Relaxed structures from a DFT study of CH3C(O)2CHC(CH2)O adsorbed on Ru(10-15)

They can include metastable forms and reference structures, such as a clean host or a free molecule. Learned potentials proposed many of the starting structures, and made any amorphous part.

A slab (C5H6O3Ru80), relaxed in rev-vdW-DF2 with the first 40 atoms held:
94
Lattice="12.5651 0 0 -1.1695 10.7792 0 0 0 25" pbc="T T F"
Ru 6.883 0.747 6
Ru 6.591 3.442 6
Ru 6.299 6.136 6
Ru 6.006 8.831 6
Ru 0.308 0.034 6.134
Ru 0.016 2.728 6.134
Ru -0.276 5.423 6.134
Ru -0.569 8.118 6.134
Ru 4.544 1.856 6.803
Ru 4.252 4.551 6.803
Ru 3.96 7.246 6.803
Ru 3.667 9.941 6.803
Ru 10.535 1.143 6.937
Ru 10.242 3.838 6.937
Ru 9.95 6.533 6.937
Ru 9.657 9.227 6.937
Ru 2.498 0.271 7.607
Ru 2.205 2.966 7.607
Ru 1.913 5.661 7.607
Ru 1.621 8.355 7.607
Ru 8.196 2.252 7.741
Ru 7.903 4.947 7.741
Ru 7.611 7.642 7.741
Ru 7.318 10.337 7.741
Ru 0.159 1.381 8.411
Ru -0.134 4.075 8.411
Ru -0.426 6.77 8.411
Ru -0.718 9.465 8.411
Ru 6.149 0.667 8.544
Ru 5.857 3.362 8.544
Ru 5.564 6.057 8.544
Ru 5.272 8.752 8.544
Ru 10.385 2.49 9.214
Ru 10.092 5.185 9.214
Ru 9.8 7.88 9.214
Ru 9.508 10.574 9.214
Ru 3.81 1.777 9.348
Ru 3.518 4.471 9.348
Ru 3.225 7.166 9.348
Ru 2.933 9.861 9.348
Ru 8.345 0.907 10
Ru 8.07 3.606 10.025
Ru 7.772 6.294 10.029
Ru 7.477 8.992 10.024
Ru 1.773 0.191 10.113
Ru 1.479 2.89 10.114
Ru 1.174 5.579 10.111
Ru 0.882 8.274 10.111
Ru 6.003 2.014 10.801
Ru 5.704 4.702 10.786
Ru 5.398 7.408 10.773
Ru 5.123 10.101 10.795
Ru 11.971 1.299 10.929
Ru 11.687 3.988 10.935
Ru 11.401 6.688 10.916
Ru 11.103 9.396 10.931
Ru 3.935 0.427 11.643
Ru 3.641 3.116 11.646
Ru 3.321 5.809 11.63
Ru 3.032 8.515 11.634
Ru 9.628 2.389 11.737
Ru 8.757 10.513 11.722
Ru 9.29 5.086 11.816
Ru 9.005 7.812 11.787
Ru 1.582 1.534 12.32
Ru 1.284 4.237 12.338
Ru 0.978 6.916 12.34
Ru 0.71 9.619 12.334
Ru 7.552 0.837 12.463
Ru 7.239 3.478 12.468
Ru 6.94 6.202 12.466
Ru 6.652 8.924 12.503
Ru 11.905 2.627 13.082
Ru 11.617 5.344 13.076
Ru 11.361 8.056 13.063
Ru 11.03 10.768 13.08
Ru 5.311 1.932 13.225
Ru 4.973 4.58 13.228
Ru 4.625 7.292 13.229
Ru 4.391 10.071 13.234
O 9.707 5.349 13.9
O 9.51 7.685 13.856
C 7.629 6.36 14.515
C 9.151 6.5 14.551
C 7.085 8.905 14.648
C 6.737 7.499 14.733
H 8.136 9.178 14.765
H 7.293 5.474 15.071
O 5.473 7.211 15.059
H 6.39 9.535 15.219
H 10.815 6.676 15.915
C 9.72 6.567 15.965
H 9.478 5.645 16.509
H 9.299 7.428 16.5

A slab (C5H6O3Ru80), relaxed in rev-vdW-DF2 with the first 40 atoms held:
94
Lattice="12.5651 0 0 -1.1695 10.7792 0 0 0 25" pbc="T T F"
Ru 6.883 0.747 6
Ru 6.591 3.442 6
Ru 6.299 6.136 6
Ru 6.006 8.831 6
Ru 0.308 0.034 6.134
Ru 0.016 2.728 6.134
Ru -0.276 5.423 6.134
Ru -0.569 8.118 6.134
Ru 4.544 1.856 6.803
Ru 4.252 4.551 6.803
Ru 3.96 7.246 6.803
Ru 3.667 9.941 6.803
Ru 10.535 1.143 6.937
Ru 10.242 3.838 6.937
Ru 9.95 6.533 6.937
Ru 9.657 9.227 6.937
Ru 2.498 0.271 7.607
Ru 2.205 2.966 7.607
Ru 1.913 5.661 7.607
Ru 1.621 8.355 7.607
Ru 8.196 2.252 7.741
Ru 7.903 4.947 7.741
Ru 7.611 7.642 7.741
Ru 7.318 10.337 7.741
Ru 0.159 1.381 8.411
Ru -0.134 4.075 8.411
Ru -0.426 6.77 8.411
Ru -0.718 9.465 8.411
Ru 6.149 0.667 8.544
Ru 5.857 3.362 8.544
Ru 5.564 6.057 8.544
Ru 5.272 8.752 8.544
Ru 10.385 2.49 9.214
Ru 10.092 5.185 9.214
Ru 9.8 7.88 9.214
Ru 9.508 10.574 9.214
Ru 3.81 1.777 9.348
Ru 3.518 4.471 9.348
Ru 3.225 7.166 9.348
Ru 2.933 9.861 9.348
Ru 8.339 0.894 10.001
Ru 8.053 3.606 10.011
Ru 7.783 6.291 10.024
Ru 7.473 8.985 10.002
Ru 1.773 0.199 10.127
Ru 1.47 2.888 10.123
Ru 1.181 5.58 10.12
Ru 0.892 8.273 10.118
Ru 5.98 2.014 10.782
Ru 5.691 4.709 10.784
Ru 5.416 7.404 10.79
Ru 5.121 10.091 10.795
Ru 11.685 3.985 10.938
Ru 11.393 6.7 10.936
Ru 11.097 9.39 10.931
Ru 11.981 1.308 10.953
Ru 3.93 0.423 11.649
Ru 3.63 3.118 11.649
Ru 3.06 8.52 11.648
Ru 9.638 2.388 11.666
Ru 3.334 5.807 11.653
Ru 9.046 7.817 11.735
Ru 8.748 10.486 11.727
Ru 9.29 5.088 11.811
Ru 1.565 1.535 12.344
Ru 1.258 4.234 12.339
Ru 0.993 6.916 12.341
Ru 0.701 9.623 12.329
Ru 7.548 0.783 12.447
Ru 7.307 3.46 12.468
Ru 6.964 6.257 12.45
Ru 6.688 8.892 12.466
Ru 11.827 2.684 13.133
Ru 11.59 5.38 13.08
Ru 11.321 8.077 13.079
Ru 11.012 10.706 13.091
Ru 4.726 7.35 13.217
Ru 4.454 9.991 13.23
Ru 5.284 1.923 13.263
Ru 5.051 4.679 13.26
O 9.687 5.041 13.907
C 8.207 3.103 14.416
H 8.44 2.033 14.561
O 10.592 2.994 14.597
C 9.505 3.89 14.749
C 6.836 3.342 14.871
O 6.09 2.245 15.074
C 6.186 4.621 15.114
H 6.855 5.475 15.27
H 5.377 4.562 15.858
C 9.54 4.378 16.199
H 10.515 4.847 16.392
H 8.745 5.113 16.379
H 9.409 3.527 16.88

A slab (C5H6O3Ru80), relaxed in rev-vdW-DF2 with the first 40 atoms held:
94
Lattice="12.5651 0 0 -1.1695 10.7792 0 0 0 25" pbc="T T F"
Ru 6.883 0.747 6
Ru 6.591 3.442 6
Ru 6.299 6.136 6
Ru 6.006 8.831 6
Ru 0.308 0.034 6.134
Ru 0.016 2.728 6.134
Ru -0.276 5.423 6.134
Ru -0.569 8.118 6.134
Ru 4.544 1.856 6.803
Ru 4.252 4.551 6.803
Ru 3.96 7.246 6.803
Ru 3.667 9.941 6.803
Ru 10.535 1.143 6.937
Ru 10.242 3.838 6.937
Ru 9.95 6.533 6.937
Ru 9.657 9.227 6.937
Ru 2.498 0.271 7.607
Ru 2.205 2.966 7.607
Ru 1.913 5.661 7.607
Ru 1.621 8.355 7.607
Ru 8.196 2.252 7.741
Ru 7.903 4.947 7.741
Ru 7.611 7.642 7.741
Ru 7.318 10.337 7.741
Ru 0.159 1.381 8.411
Ru -0.134 4.075 8.411
Ru -0.426 6.77 8.411
Ru -0.718 9.465 8.411
Ru 6.149 0.667 8.544
Ru 5.857 3.362 8.544
Ru 5.564 6.057 8.544
Ru 5.272 8.752 8.544
Ru 10.385 2.49 9.214
Ru 10.092 5.185 9.214
Ru 9.8 7.88 9.214
Ru 9.508 10.574 9.214
Ru 3.81 1.777 9.348
Ru 3.518 4.471 9.348
Ru 3.225 7.166 9.348
Ru 2.933 9.861 9.348
Ru 8.357 0.907 10.03
Ru 8.062 3.605 10.038
Ru 7.776 6.292 10.025
Ru 7.466 8.99 10.003
Ru 1.771 0.191 10.113
Ru 1.466 2.888 10.111
Ru 1.179 5.581 10.109
Ru 0.893 8.272 10.114
Ru 5.99 2.012 10.77
Ru 5.698 4.717 10.782
Ru 5.419 7.408 10.798
Ru 5.114 10.094 10.8
Ru 11.982 1.287 10.933
Ru 11.693 3.998 10.915
Ru 11.395 6.695 10.936
Ru 11.09 9.382 10.932
Ru 3.928 0.42 11.625
Ru 3.609 3.12 11.627
Ru 3.331 5.822 11.65
Ru 3.056 8.529 11.643
Ru 9.038 7.816 11.737
Ru 8.761 10.47 11.717
Ru 9.595 2.389 11.777
Ru 9.288 5.112 11.821
Ru 1.593 1.532 12.331
Ru 1.267 4.233 12.34
Ru 1.008 6.917 12.333
Ru 0.689 9.618 12.327
Ru 7.537 0.806 12.5
Ru 7.217 3.524 12.486
Ru 6.933 6.24 12.471
Ru 6.675 8.885 12.465
Ru 11.955 2.651 13.061
Ru 11.617 5.358 13.076
Ru 11.319 8.065 13.084
Ru 11.035 10.713 13.086
Ru 5.198 1.956 13.245
Ru 4.953 4.677 13.219
Ru 4.712 7.337 13.223
Ru 4.405 9.988 13.244
O 10.065 2.597 13.828
O 9.764 4.921 13.901
O 7.976 1.056 14.507
C 7.954 3.494 14.523
C 9.469 3.666 14.54
C 7.333 2.183 14.75
H 7.473 4.297 15.097
C 5.968 2.104 15.246
H 5.737 1.161 15.758
H 5.59 2.991 15.77
C 10.056 3.698 15.947
H 11.148 3.834 15.885
H 9.841 2.75 16.458
H 9.626 4.532 16.517

A slab (C5H6O3Ru80), relaxed in rev-vdW-DF2 with the first 40 atoms held:
94
Lattice="12.5651 0 0 -1.1695 10.7792 0 0 0 25" pbc="T T F"
Ru 6.883 0.747 6
Ru 6.591 3.442 6
Ru 6.299 6.136 6
Ru 6.006 8.831 6
Ru 0.308 0.034 6.134
Ru 0.016 2.728 6.134
Ru -0.276 5.423 6.134
Ru -0.569 8.118 6.134
Ru 4.544 1.856 6.803
Ru 4.252 4.551 6.803
Ru 3.96 7.246 6.803
Ru 3.667 9.941 6.803
Ru 10.535 1.143 6.937
Ru 10.242 3.838 6.937
Ru 9.95 6.533 6.937
Ru 9.657 9.227 6.937
Ru 2.498 0.271 7.607
Ru 2.205 2.966 7.607
Ru 1.913 5.661 7.607
Ru 1.621 8.355 7.607
Ru 8.196 2.252 7.741
Ru 7.903 4.947 7.741
Ru 7.611 7.642 7.741
Ru 7.318 10.337 7.741
Ru 0.159 1.381 8.411
Ru -0.134 4.075 8.411
Ru -0.426 6.77 8.411
Ru -0.718 9.465 8.411
Ru 6.149 0.667 8.544
Ru 5.857 3.362 8.544
Ru 5.564 6.057 8.544
Ru 5.272 8.752 8.544
Ru 10.385 2.49 9.214
Ru 10.092 5.185 9.214
Ru 9.8 7.88 9.214
Ru 9.508 10.574 9.214
Ru 3.81 1.777 9.348
Ru 3.518 4.471 9.348
Ru 3.225 7.166 9.348
Ru 2.933 9.861 9.348
Ru 8.36 0.911 10.026
Ru 8.056 3.602 10.032
Ru 7.772 6.298 10.018
Ru 7.472 8.996 10.014
Ru 1.763 0.189 10.118
Ru 1.474 2.878 10.107
Ru 1.177 5.579 10.11
Ru 0.89 8.278 10.107
Ru 5.991 2.009 10.789
Ru 5.694 4.711 10.794
Ru 5.41 7.409 10.791
Ru 5.122 10.101 10.802
Ru 11.977 1.294 10.94
Ru 11.691 3.99 10.912
Ru 11.393 6.69 10.918
Ru 11.097 9.382 10.942
Ru 3.928 0.433 11.637
Ru 3.625 3.117 11.639
Ru 3.332 5.811 11.633
Ru 3.039 8.513 11.642
Ru 8.752 10.491 11.729
Ru 9.583 2.4 11.811
Ru 9.328 5.1 11.783
Ru 8.998 7.818 11.785
Ru 1.577 1.535 12.337
Ru 1.289 4.204 12.331
Ru 0.997 6.942 12.329
Ru 0.699 9.609 12.332
Ru 7.52 0.785 12.476
Ru 7.225 3.502 12.473
Ru 6.92 6.217 12.501
Ru 6.636 8.937 12.466
Ru 11.891 2.664 13.084
Ru 11.711 5.356 13.06
Ru 11.326 8.024 13.089
Ru 11.037 10.737 13.088
Ru 5.259 1.916 13.234
Ru 4.933 4.62 13.237
Ru 4.666 7.356 13.226
Ru 4.404 10.021 13.227
O 9.989 2.684 13.871
O 9.388 7.517 13.914
C 9.639 5.112 13.969
C 8.787 6.313 14.116
O 7.889 3.477 14.376
C 9.224 3.732 14.567
H 10.607 5.415 14.561
C 7.45 6.343 14.629
H 7.163 7.299 15.077
H 7.111 5.445 15.152
C 9.569 3.61 16.049
H 10.653 3.709 16.203
H 9.241 2.626 16.409
H 9.052 4.394 16.62
